Relaxed point defects in Mg5InAl9Te20 (I-4)

Each is one defect in a periodic cell, named by the atoms that it adds and removes. Nearby atoms may have rearranged, and its site needn't be the most stable one. Unless it was free, the lattice is the bulk crystal's, which may come from another functional.

In in place of one Te atom (Al18In3Mg10Te39, charge +2, atomic moments summing to 0.5 μB), relaxed in r2SCAN+rVV10:
70
Lattice="0 0 11.8252 13.8852 0 0 0 13.8852 0" pbc="T T T"
Al 9.739 1.405 0.002
Al 1.39 4.118 0.01
Mg 11.106 5.577 0.011
In 6.818 6.745 0.042
Al 12.421 9.781 0.004
Mg 13.86 13.883 0.01
Al 4.125 12.438 0.06
Te 11.711 0.772 1.61
Te 7.746 2.027 1.609
Te 3.471 3.637 1.558
Te 13.297 4.805 1.587
Te 0.607 9.211 1.569
Te 10.419 10.313 1.596
Te 6.104 11.66 1.618
Te 2.145 13.136 1.622
Te 9.047 6.404 1.738
In 4.962 6.904 2.485
Al 2.812 1.442 2.927
Al 8.475 4.165 2.939
Al 0.029 6.997 2.869
Al 11.063 12.481 2.948
Al 5.489 9.719 3.264
Te 0.594 2.131 4.125
Te 5.003 0.776 4.215
Te 2.281 6.448 4.226
Te 13.246 11.769 4.225
Te 10.583 3.519 4.35
Te 11.794 7.56 4.32
Te 8.914 13.136 4.324
Te 6.308 4.882 4.354
Te 7.768 9.129 4.397
Te 3.272 10.427 4.411
Al 5.488 2.751 5.849
Mg 1.394 4.19 5.789
In 13.859 0.039 5.889
Mg 9.714 1.397 5.942
Al 11.171 5.55 5.909
Al 2.781 8.394 5.988
Mg 12.471 9.727 5.956
Al 8.372 11.177 5.978
Mg 4.217 12.591 5.951
Mg 7.052 7.02 6.064
Te 3.479 3.315 7.406
Te 7.495 2.193 7.466
Te 13.183 4.969 7.483
Te 4.78 7.696 7.536
Te 6.335 11.721 7.535
Te 11.775 0.63 7.644
Te 9.196 6.133 7.554
Te 0.769 8.947 7.581
Te 10.349 10.53 7.579
Te 2.111 13.362 7.6
Al 4.191 5.448 8.768
Al 6.916 0.019 8.886
Al 12.507 2.823 8.888
Al 9.714 8.336 8.906
Al 1.44 11.172 8.852
Te 6.374 4.712 10.023
Te 0.792 2.138 10.239
Te 10.323 3.429 10.243
Te 2.033 6.012 10.153
Te 7.481 8.935 10.186
Te 3.622 10.474 10.189
Te 13.123 11.738 10.207
Te 4.745 0.548 10.283
Te 11.898 7.741 10.258
Te 9.078 13.292 10.251
Mg 2.013 8.509 11.171
Mg 5.587 2.707 11.796
Mg 8.299 11.077 11.783

In in place of one Te atom (Al18In3Mg10Te39, charge -2, atomic moments summing to 0.4 μB), relaxed in r2SCAN+rVV10:
70
Lattice="0 0 11.8252 13.8852 0 0 0 13.8852 0" pbc="T T T"
In 6.913 6.931 0.008
Al 4.147 12.446 0.035
Mg 11.148 5.434 0.126
Mg 2.687 8.178 0.147
Al 12.498 9.656 0.07
Mg 8.327 11.115 0.094
Te 3.576 3.641 1.27
Te 11.713 0.721 1.5
Te 7.727 1.973 1.64
In 13.525 4.771 1.583
Te 10.499 10.316 1.649
Te 2.135 13.206 1.557
Te 9.045 6.332 1.728
Te 0.575 9.103 1.707
Te 6.14 11.883 1.669
Te 4.834 7.486 1.799
Al 2.679 1.665 2.693
Al 8.355 4.149 2.994
Al 5.497 9.718 3.019
Al 11.205 12.481 3.008
Al 13.794 6.916 3.099
Te 0.391 2.697 3.479
Te 4.667 0.851 4.279
Te 6.164 4.761 4.325
Te 7.72 9.113 4.313
Te 3.321 10.354 4.334
Te 8.961 13.115 4.283
Te 10.531 3.579 4.353
Te 2.142 6.351 4.43
Te 13.349 12.12 4.388
Te 11.698 7.695 4.488
Mg 1.286 4.005 5.776
Mg 9.753 1.369 5.932
Al 5.483 2.752 5.881
Mg 6.966 6.939 5.905
Mg 12.623 9.947 5.926
Al 8.386 11.119 5.897
Mg 4.097 12.507 5.922
Al 11.119 5.611 5.956
Al 2.782 8.344 5.962
In 0.306 0.753 6.054
Te 7.497 2.102 7.444
Te 3.49 3.379 7.449
Te 6.327 11.686 7.423
Te 13.089 4.835 7.498
Te 9.106 6.183 7.547
Te 4.837 7.757 7.507
Te 10.37 10.536 7.53
Te 0.756 8.84 7.55
Te 11.687 0.503 7.656
Te 2.161 13.021 7.745
Al 4.167 5.553 8.785
Al 6.925 13.814 8.833
Al 12.348 2.682 8.858
Al 9.767 8.359 8.892
Al 1.499 10.909 8.985
Te 0.757 2.04 10.003
Te 6.39 4.857 10.026
Te 2.024 6.16 10.137
Te 4.791 0.533 10.222
Te 7.576 9.079 10.164
Te 13.151 11.583 10.244
Te 10.236 3.412 10.268
Te 11.877 7.635 10.311
Te 9.057 13.231 10.263
Te 3.624 10.304 10.427
Al 1.395 4.037 11.607
Mg 5.718 2.703 11.676
Mg 13.876 13.85 11.702
Al 9.688 1.366 11.815

In in place of one Al atom (Al17In3Mg10Te40, charge -2), loosely relaxed in r2SCAN+rVV10:
70
Lattice="0 0 11.8252 13.8852 0 0 0 13.8852 0" pbc="T T T"
Al 9.686 1.36 0.014
Mg 11.09 5.594 0.058
In 6.634 5.955 0.493
Te 3.557 3.76 1.42
Te 0.596 9.141 1.537
Te 2.146 13.026 1.482
Te 11.703 0.735 1.588
Te 7.708 2.092 1.553
Te 13.329 4.818 1.562
Te 10.436 10.26 1.563
Te 6.196 12.016 1.573
Te 4.739 7.81 1.81
Te 9.231 6.4 1.885
In 2.866 1.471 2.869
Al 0.017 6.992 2.931
Al 11.082 12.415 2.906
Al 8.511 4.184 2.991
Al 5.435 9.937 3.008
Te 0.47 2.141 4.164
Te 13.264 11.773 4.228
Te 6.264 4.747 4.321
Te 2.156 6.398 4.317
Te 7.628 9.179 4.304
Te 8.958 13.082 4.307
Te 5.092 0.735 4.394
Te 10.623 3.474 4.402
Te 11.792 7.589 4.378
Te 3.287 10.567 4.415
Mg 1.29 4.218 5.813
In 13.882 0.034 5.927
Mg 9.786 1.308 5.916
Al 11.149 5.563 5.917
Mg 6.916 6.96 5.893
Al 2.755 8.445 5.87
Al 8.321 11.096 5.938
Al 5.58 2.794 5.951
Mg 12.465 9.745 5.985
Mg 4.21 12.575 6.081
Te 3.405 3.33 7.345
Te 7.613 2.014 7.449
Te 9.135 6.207 7.435
Te 4.722 7.751 7.431
Te 0.775 8.994 7.523
Te 13.12 4.966 7.551
Te 10.294 10.492 7.559
Te 6.344 11.621 7.595
Te 11.79 0.592 7.705
Te 2.085 13.364 7.701
Al 4.106 5.497 8.682
Al 12.459 2.821 8.923
Al 1.427 11.127 8.911
Al 6.965 13.818 8.894
Al 9.606 8.326 8.964
Te 6.385 4.744 9.468
Te 4.835 0.681 10.238
Te 2.025 6.238 10.159
Te 11.886 7.701 10.189
Te 3.622 10.488 10.198
Te 13.098 11.707 10.221
Te 0.771 2.222 10.254
Te 10.289 3.415 10.285
Te 9.097 13.199 10.298
Te 7.509 8.629 10.412
Mg 5.732 3.072 11.572
Mg 13.868 0.011 11.785
Al 1.45 4.264 11.783
Mg 2.809 8.368 11.822
Al 12.449 9.687 11.8
Mg 8.21 10.909 11.753
Al 4.205 12.524 11.765

In in place of one Mg atom (Al36In5Mg19Te80, charge +1), relaxed in r2SCAN+rVV10:
140
Lattice="0 13.8852 -11.8252 13.8852 0 -11.8252 -13.8852 0 -11.8252" pbc="T T T"
Te -0.594 11.766 -31.292
Mg -1.385 9.705 -29.592
Mg 4.182 12.512 -29.561
In -0.006 13.882 -29.567
Te 0.767 8.919 -27.959
Te -3.515 10.537 -27.996
Te 6.343 11.724 -27.98
Te 2.12 13.273 -27.837
Al -4.147 8.366 -26.646
Al 1.392 11.08 -26.615
Al -6.943 13.882 -26.61
Te -6.334 9.052 -25.373
Te 1.978 6.161 -25.284
Te -1.99 7.703 -25.269
Te 3.61 10.467 -25.249
Te -0.757 11.717 -25.243
Te -4.776 13.287 -25.236
Te 9.109 13.292 -25.236
Al -1.43 9.714 -23.694
Mg -5.566 11.117 -23.668
Mg 8.338 11.121 -23.667
Al 1.407 4.146 -23.625
Mg -2.782 5.565 -23.632
In 2.765 8.318 -23.631
Al -9.708 12.479 -23.639
Al 4.173 12.506 -23.605
Te -2.167 0.764 -22.055
Te 3.442 3.605 -22.069
Te -0.597 4.788 -22.065
Te -3.415 10.276 -22.073
Te 10.46 10.281 -22.071
Te -11.71 13.127 -22.058
Te 0.589 9.136 -22.036
Te -7.707 11.892 -22.037
Te 6.175 11.875 -22.04
Te 2.16 13.116 -22.047
Te -4.829 6.344 -21.918
Te -9.058 7.543 -21.923
Te 4.846 7.522 -21.914
Al 2.805 1.421 -20.72
Al -5.515 4.144 -20.658
Al 0.011 6.916 -20.657
Al -8.366 9.741 -20.67
Al -2.803 12.463 -20.725
Al 11.09 12.457 -20.725
Al 5.507 9.767 -20.629
Te 0.61 2.115 -19.462
Te -0.614 11.767 -19.455
Te 4.959 0.775 -19.355
Te -4.951 13.116 -19.35
Te 8.939 13.113 -19.353
Te -3.338 3.516 -19.31
Te -7.712 4.774 -19.333
Te 6.188 4.779 -19.33
Te 2.186 6.343 -19.314
Te -2.157 7.546 -19.323
Te 11.717 7.534 -19.33
Te -6.174 9.116 -19.338
Te 7.696 9.105 -19.334
Te -10.542 10.374 -19.32
Te 3.328 10.37 -19.301
Al -5.537 11.113 -17.751
Mg -4.176 1.376 -17.721
Al -8.343 2.773 -17.75
Al 5.536 2.772 -17.748
Mg 1.38 4.167 -17.743
Al -2.766 5.534 -17.723
Al 11.118 5.542 -17.725
Mg -6.932 6.944 -17.749
Mg 6.948 6.937 -17.718
Al -11.115 8.348 -17.747
Al 2.771 8.346 -17.703
Mg -1.378 9.712 -17.736
Al 8.345 11.119 -17.749
Mg 4.175 12.517 -17.71
Te 7.54 2.173 -16.151
Te 3.52 3.341 -16.159
Te -10.377 3.356 -16.163
Te -9.109 7.728 -16.151
Te -3.518 10.555 -16.159
Te 6.343 11.71 -16.152
Te -6.347 2.17 -16.149
Te 13.121 4.934 -16.128
Te -0.765 4.95 -16.125
Te -4.77 6.183 -16.145
Te 9.119 6.166 -16.134
Te 4.777 7.707 -16.133
Te 0.768 8.938 -16.114
Te -2.113 0.599 -16.008
Te 2.113 13.283 -16.004
Al 6.947 0.004 -14.784
Al -1.424 2.8 -14.75
Al -9.708 5.528 -14.85
Al 4.147 5.514 -14.804
Al -4.138 8.374 -14.821
Al 12.454 2.793 -14.748
Al 1.427 11.087 -14.738
Te 6.347 4.822 -13.552
Te -6.346 9.071 -13.562
Te -7.552 4.819 -13.55
Te -9.113 0.593 -13.417
Te 4.766 0.582 -13.415
Te -13.109 2.184 -13.423
Te 0.77 2.172 -13.425
Te -3.596 3.43 -13.396
Te 10.287 3.424 -13.394
Te 1.997 6.173 -13.437
Te -2.002 7.717 -13.434
Te 3.603 10.456 -13.394
Te -0.768 11.718 -13.419
In -6.894 6.937 -11.861
Mg -13.882 -0.001 -11.825
Mg -0.002 0.018 -11.825
Al -4.171 1.404 -11.817
Al 9.713 1.403 -11.807
Mg -8.315 2.746 -11.841
Mg 5.567 2.766 -11.841
Al 1.404 4.174 -11.838
Mg -2.758 5.566 -11.808
In 6.94 6.938 -11.823
Mg 2.767 8.318 -11.807
Al -1.402 9.715 -11.834
Te 3.426 3.593 -10.255
Te -2.172 0.765 -10.229
Te -6.167 1.999 -10.212
Te 7.712 1.997 -10.211
Te -0.596 4.768 -10.237
Te 0.598 9.111 -10.238
Te -4.826 6.349 -10.088
Al 2.795 1.432 -8.894
Al 0.001 6.941 -8.877
Al -5.508 4.14 -8.832
Te 0.589 2.112 -7.646
Te 4.939 0.771 -7.521
Te -3.334 3.515 -7.481
Te 2.171 6.343 -7.508
In 0.007 0.003 -5.908
Mg -4.175 1.375 -5.893
Mg 1.373 4.175 -5.947
Te -2.114 0.594 -4.183

Al in place of one Mg atom (Al37In4Mg19Te80, charge +1), relaxed in r2SCAN+rVV10:
140
Lattice="0 13.8852 -11.8252 13.8852 0 -11.8252 -13.8852 0 -11.8252" pbc="T T T"
Te -0.592 11.764 -31.291
Mg -1.393 9.701 -29.602
Mg 4.184 12.505 -29.558
In 0.001 13.868 -29.553
Te 0.756 8.903 -27.974
Te -3.53 10.531 -28.012
Te 6.34 11.711 -27.974
Te 2.126 13.236 -27.819
Al -4.15 8.365 -26.648
Al 1.381 11.043 -26.602
Al -6.943 13.88 -26.609
Al 6.943 13.878 -26.608
Te -6.332 9.052 -25.369
Te -1.991 7.701 -25.274
Te -0.771 11.722 -25.256
Te 2.043 6.274 -25.186
Te 3.536 10.36 -25.152
Te -4.777 13.284 -25.234
Te 9.106 13.291 -25.232
Al -1.394 9.709 -23.708
Mg -5.546 11.108 -23.66
Mg 8.335 11.119 -23.664
Al 1.414 4.187 -23.609
Mg -2.78 5.567 -23.629
Al 2.759 8.323 -23.623
Al -9.704 12.479 -23.638
Al 4.163 12.467 -23.589
Te -2.164 0.764 -22.056
Te 3.444 3.605 -22.059
Te -0.6 4.78 -22.051
Te 0.69 9.074 -22.123
Te -3.376 10.265 -22.076
Te 10.46 10.283 -22.07
Te -11.708 13.127 -22.06
Te 4.738 7.589 -22.013
Te -7.7 11.889 -22.04
Te 6.174 11.882 -22.029
Te 2.156 13.117 -22.039
Te -4.829 6.343 -21.916
Te -9.057 7.541 -21.923
Al 2.805 1.419 -20.716
Al -5.517 4.144 -20.657
Al 0.045 6.909 -20.666
Al -8.364 9.74 -20.672
Al -2.792 12.458 -20.723
Al 11.092 12.458 -20.724
Al 5.471 9.771 -20.641
Te -0.599 11.758 -19.465
Te 4.958 0.77 -19.351
Te 0.611 2.104 -19.449
Te 7.663 9.096 -19.353
Te 8.937 13.112 -19.356
Te -3.338 3.516 -19.312
Te -7.713 4.778 -19.329
Te 6.176 4.783 -19.335
Te 2.201 6.335 -19.298
Te 11.71 7.529 -19.338
Te -2.128 7.552 -19.341
Te -6.17 9.119 -19.343
Te -10.541 10.376 -19.325
Te 3.313 10.377 -19.285
Te -4.942 13.111 -19.348
Mg -6.927 6.949 -17.753
Al -11.116 8.348 -17.756
Al 8.327 11.112 -17.764
Mg -4.177 1.375 -17.721
Al -8.35 2.789 -17.733
Al 5.534 2.772 -17.749
Mg 1.383 4.16 -17.735
Al -2.752 5.541 -17.737
Al 11.119 5.543 -17.723
Mg 6.943 6.934 -17.719
Al 2.771 8.345 -17.692
Mg -1.374 9.715 -17.738
Al -5.537 11.11 -17.748
Mg 4.171 12.524 -17.701
In 0.009 13.88 -17.738
Te 3.523 3.334 -16.151
Te -4.759 6.186 -16.158
Te -9.103 7.746 -16.162
Te -3.514 10.554 -16.159
Te 6.34 11.709 -16.152
Te -6.346 2.169 -16.146
Te 7.535 2.166 -16.149
Te -10.381 3.39 -16.14
Te 13.126 4.948 -16.122
Te -0.763 4.952 -16.125
Te 9.116 6.165 -16.135
Te 4.779 7.704 -16.125
Te 0.766 8.94 -16.108
Te -2.114 0.599 -16.007
Te 2.109 13.291 -15.996
Al -1.425 2.801 -14.751
Al 4.147 5.51 -14.799
Al -9.701 5.566 -14.832
Al -4.135 8.373 -14.822
Al 12.461 2.804 -14.748
Al 1.427 11.09 -14.733
Te -7.542 4.817 -13.56
Te -6.343 9.071 -13.563
Te 6.344 4.812 -13.544
Te 4.758 0.54 -13.407
Te -9.112 0.594 -13.417
Te -13.096 2.227 -13.417
Te 0.768 2.171 -13.425
Te -3.596 3.43 -13.395
Te 10.29 3.424 -13.392
Te 1.996 6.173 -13.435
Te -2.002 7.718 -13.431
Te 3.604 10.457 -13.393
Te -0.765 11.725 -13.413
In -6.93 6.94 -11.87
Mg -13.872 0.02 -11.83
Mg -0.001 0.014 -11.826
Al -4.172 1.404 -11.817
Al 9.713 1.404 -11.805
Mg -8.318 2.75 -11.841
Mg 5.557 2.744 -11.845
Al 1.4 4.174 -11.838
Mg -2.777 5.575 -11.802
In 6.94 6.933 -11.823
Mg 2.767 8.318 -11.806
Al -1.401 9.718 -11.833
Te 3.424 3.591 -10.258
Te -2.172 0.762 -10.23
Te -6.169 2 -10.212
Te 7.71 1.997 -10.211
Te -0.605 4.77 -10.241
Te 0.598 9.112 -10.238
Te -4.863 6.358 -10.09
Al 2.794 1.435 -8.89
Al -0.002 6.94 -8.88
Al -5.518 4.141 -8.829
Te 0.59 2.113 -7.641
Te 4.936 0.785 -7.503
Te -3.342 3.517 -7.478
Te 2.169 6.34 -7.513
Mg -4.175 1.374 -5.89
Mg 1.371 4.178 -5.942
Te -2.105 0.602 -4.183

Mg in place of one Al atom (Al35In4Mg21Te80, charge -1), relaxed in r2SCAN+rVV10:
140
Lattice="0 13.8852 -11.8252 13.8852 0 -11.8252 -13.8852 0 -11.8252" pbc="T T T"
Te -0.608 11.78 -31.285
Mg -1.372 9.714 -29.578
Mg 4.182 12.518 -29.561
Te -3.519 10.542 -28.001
Te 6.349 11.726 -27.992
Te 0.772 8.951 -27.948
Te 2.13 13.298 -27.854
Al -4.13 8.373 -26.631
Al 1.428 11.113 -26.583
Te -6.327 9.063 -25.366
Te 1.99 6.155 -25.264
Te -1.992 7.731 -25.264
Te 3.612 10.472 -25.258
Te -0.786 11.752 -25.312
Te -4.776 13.29 -25.237
Te 9.102 13.291 -25.221
Al 1.344 4.135 -23.686
Mg -2.73 5.541 -23.655
Mg 2.728 8.345 -23.655
Al -1.345 9.749 -23.685
Mg -5.55 11.121 -23.658
Mg 8.31 11.124 -23.651
Mg 0.001 13.87 -23.661
In -6.921 6.938 -23.646
In 6.921 6.949 -23.647
Al -9.717 12.486 -23.633
Al 4.169 12.468 -23.637
Te -2.168 0.769 -22.051
Te 3.399 3.595 -22.106
Te -0.636 4.658 -22.126
Te 0.635 9.227 -22.124
Te -3.4 10.292 -22.106
Te 10.456 10.282 -22.073
Te -11.722 13.129 -22.054
Te 2.169 13.117 -22.052
Te -7.713 11.886 -22.04
Te 6.162 11.883 -22.024
Te -4.804 6.341 -21.936
Te 4.803 7.545 -21.937
Te -9.049 7.551 -21.928
Al 2.785 1.445 -20.73
Al -5.499 4.157 -20.657
Mg 0 6.941 -20.694
Al -8.366 9.743 -20.654
Al 5.499 9.728 -20.657
Al -2.786 12.442 -20.73
Al 11.085 12.462 -20.733
Te -0.602 11.747 -19.451
Te 4.94 0.782 -19.363
Te 0.602 2.14 -19.45
Te -4.941 13.105 -19.363
Te -3.349 3.543 -19.282
Te -7.701 4.779 -19.333
Te 6.173 4.774 -19.336
Te 2.284 6.307 -19.262
Te 11.722 7.537 -19.317
Te -2.284 7.578 -19.262
Te -6.174 9.111 -19.335
Te 7.7 9.106 -19.332
Te 3.349 10.342 -19.282
Te -10.546 10.372 -19.313
Te 8.941 13.116 -19.347
Al -8.343 2.774 -17.753
Al 8.343 11.112 -17.754
In 0.005 0.022 -17.741
Mg -4.178 1.394 -17.729
Al 5.526 2.774 -17.749
Mg 1.402 4.214 -17.73
Al 11.117 5.532 -17.722
Al -2.807 5.598 -17.702
Mg -6.928 6.943 -17.726
Mg 6.928 6.942 -17.726
Al 2.807 8.287 -17.702
Al -11.118 8.354 -17.721
Mg -1.401 9.672 -17.733
Al -5.524 11.112 -17.749
Mg 4.177 12.492 -17.729
In -0.005 13.864 -17.741
Te 7.537 2.161 -16.165
Te -10.366 3.344 -16.175
Te -6.348 2.168 -16.149
Te 3.53 3.33 -16.128
Te 13.113 4.935 -16.123
Te -0.789 4.951 -16.121
Te -4.81 6.157 -16.075
Te 9.116 6.189 -16.148
Te -9.116 7.698 -16.147
Te 4.811 7.729 -16.074
Te 0.788 8.934 -16.123
Te -3.528 10.556 -16.128
Te 6.348 11.718 -16.15
Te -2.119 0.617 -16.022
Te 2.119 13.268 -16.021
Al -6.943 0 -14.781
Al 6.943 0 -14.781
Al -1.43 2.813 -14.756
Al 12.455 2.774 -14.758
Al -9.756 5.513 -14.805
Al 4.169 5.515 -14.805
Al -4.169 8.371 -14.806
Al 1.429 11.072 -14.757
Te -13.101 2.133 -13.489
Te -7.56 4.824 -13.541
Te 6.354 4.813 -13.533
Te -6.355 9.073 -13.534
Te -9.11 0.595 -13.412
Te 4.783 0.594 -13.395
Te 0.755 2.173 -13.414
Te -3.6 3.424 -13.386
Te 10.271 3.414 -13.433
Te 2.009 6.17 -13.438
Te -2.009 7.715 -13.438
Te 3.598 10.463 -13.386
Te -0.755 11.712 -13.415
Al -4.169 1.4 -11.808
Al 9.716 1.417 -11.812
Mg -8.336 2.766 -11.833
Mg 5.575 2.761 -11.825
Al 1.411 4.174 -11.84
Mg -2.772 5.57 -11.809
Mg 2.771 8.315 -11.809
Al -1.411 9.711 -11.84
Te -2.164 0.758 -10.229
Te -6.173 2 -10.215
Te 7.723 2.002 -10.198
Te 3.429 3.602 -10.247
Te -0.594 4.78 -10.246
Te 0.594 9.106 -10.245
Te -4.837 6.336 -10.103
Al 2.799 1.423 -8.906
Al 0 6.943 -8.868
Al -5.52 4.144 -8.83
Te 0.606 2.107 -7.634
Te 4.942 0.77 -7.521
Te -3.341 3.514 -7.49
Te 2.162 6.349 -7.491
Mg -4.183 1.369 -5.911
Mg 1.372 4.172 -5.927
Te -2.131 0.588 -4.204
Mg -0.001 0.015 -0.011

Mg in place of one In atom (Al36In3Mg21Te80, charge -1), relaxed in r2SCAN+rVV10:
140
Lattice="0 13.8852 -11.8252 13.8852 0 -11.8252 -13.8852 0 -11.8252" pbc="T T T"
Te -0.607 11.799 -31.268
Mg -1.348 9.747 -29.608
Mg 0.003 13.883 -29.566
Mg 4.14 12.541 -29.519
Te -3.507 10.533 -27.994
Te 6.347 11.73 -27.988
Te 0.767 8.93 -27.938
Te 2.085 13.278 -27.861
Al -4.139 8.372 -26.644
Al 1.455 11.113 -26.607
Te -6.334 9.055 -25.373
Te 1.995 6.173 -25.265
Te -1.998 7.714 -25.262
Te -0.748 11.704 -25.253
Te 3.599 10.439 -25.208
Te -4.776 13.276 -25.23
Te 9.106 13.291 -25.239
Al 1.408 4.177 -23.653
Al -1.396 9.72 -23.669
Mg -5.569 11.121 -23.664
Mg 8.314 11.12 -23.671
Al 4.176 12.477 -23.651
Mg 0 0.002 -23.627
Mg -2.765 5.57 -23.636
Mg 2.767 8.315 -23.629
Al -9.72 12.489 -23.632
Te 3.447 3.6 -22.098
Te -0.608 4.777 -22.074
Te 0.595 9.105 -22.061
Te -3.424 10.285 -22.083
Te 10.44 10.287 -22.095
Te 2.172 13.123 -22.066
Te -2.181 0.748 -22.044
Te -7.714 11.888 -22.04
Te 6.17 11.891 -22.036
Te -11.702 13.141 -22.048
Te -4.83 6.332 -21.926
Te 4.831 7.541 -21.919
Te -9.053 7.553 -21.925
Al 2.774 1.459 -20.694
Al -5.514 4.137 -20.656
Al -0.002 6.934 -20.699
Al -8.373 9.75 -20.656
Al 5.519 9.741 -20.662
Al 11.112 12.429 -20.693
Al -2.799 12.46 -20.733
Te -0.605 11.77 -19.463
Te 4.96 0.769 -19.365
Te 0.608 2.085 -19.441
Te 8.928 13.119 -19.362
Te -3.352 3.507 -19.308
Te -7.709 4.772 -19.331
Te 6.182 4.769 -19.322
Te 2.158 6.347 -19.316
Te -2.169 7.535 -19.326
Te 11.727 7.54 -19.314
Te -6.177 9.115 -19.334
Te 7.706 9.118 -19.325
Te -10.534 10.38 -19.306
Te 3.347 10.371 -19.308
Te -4.941 13.116 -19.348
Al 5.527 2.757 -17.75
Mg 1.35 4.138 -17.785
Mg -1.378 9.703 -17.758
Al 8.361 11.128 -17.75
Mg -4.136 1.348 -17.693
Al -8.341 2.767 -17.747
Al -2.754 5.523 -17.727
Al 11.117 5.542 -17.729
Mg -6.941 6.944 -17.739
Mg 6.944 6.944 -17.736
Al 2.77 8.343 -17.729
Al -11.129 8.362 -17.726
Al -5.542 11.117 -17.748
Mg 4.184 12.507 -17.719
Te -6.344 2.157 -16.16
Te -10.366 3.348 -16.167
Te 3.51 3.354 -16.17
Te -4.764 6.181 -16.154
Te -9.118 7.705 -16.153
Te -3.514 10.539 -16.168
Te 6.352 11.717 -16.15
Te 7.536 2.17 -16.148
Te 13.115 4.941 -16.125
Te -0.764 4.955 -16.113
Te 9.115 6.176 -16.143
Te 4.772 7.708 -16.142
Te 0.773 8.945 -16.128
Te -2.08 0.608 -16.038
Te 2.116 13.278 -16.014
Al -6.934 -0.001 -14.777
Al 6.935 0.003 -14.777
Al -1.451 2.771 -14.783
Al -9.74 5.521 -14.813
Al 4.138 5.513 -14.817
Al -4.144 8.366 -14.814
Al 12.458 2.799 -14.742
Al 1.425 11.086 -14.742
Te -7.538 4.83 -13.561
Te -6.344 9.058 -13.557
Te 6.335 4.832 -13.55
Te -9.105 0.596 -13.412
Te 4.778 0.611 -13.4
Te -13.124 2.171 -13.411
Te 0.753 2.182 -13.43
Te -3.595 3.445 -13.386
Te 10.284 3.426 -13.392
Te 1.998 6.172 -13.434
Te -1.995 7.715 -13.44
Te 3.601 10.461 -13.395
Te -0.762 11.715 -13.408
Mg 0.002 0.001 -11.849
Al -4.172 1.408 -11.828
Al 9.722 1.396 -11.806
Mg -8.31 2.769 -11.849
Mg 5.571 2.768 -11.839
Al 1.399 4.165 -11.844
Mg -2.765 5.57 -11.807
In -6.942 6.944 -11.826
In 6.943 6.944 -11.824
Mg 2.768 8.317 -11.811
Al -1.406 9.709 -11.825
Te 3.427 3.602 -10.257
Te -2.169 0.761 -10.24
Te -6.166 1.996 -10.215
Te 7.716 1.997 -10.215
Te -0.594 4.78 -10.239
Te 0.611 9.108 -10.248
Te -4.827 6.343 -10.096
Al 2.799 1.427 -8.909
Al 0.001 6.951 -8.874
Al -5.519 4.145 -8.838
Te 0.607 2.118 -7.636
Te 4.94 0.771 -7.524
Te -3.346 3.516 -7.484
Te 2.169 6.352 -7.502
In 0.001 0.001 -5.913
Mg -4.182 1.381 -5.894
Mg 1.382 4.185 -5.93
Te -2.115 0.606 -4.189
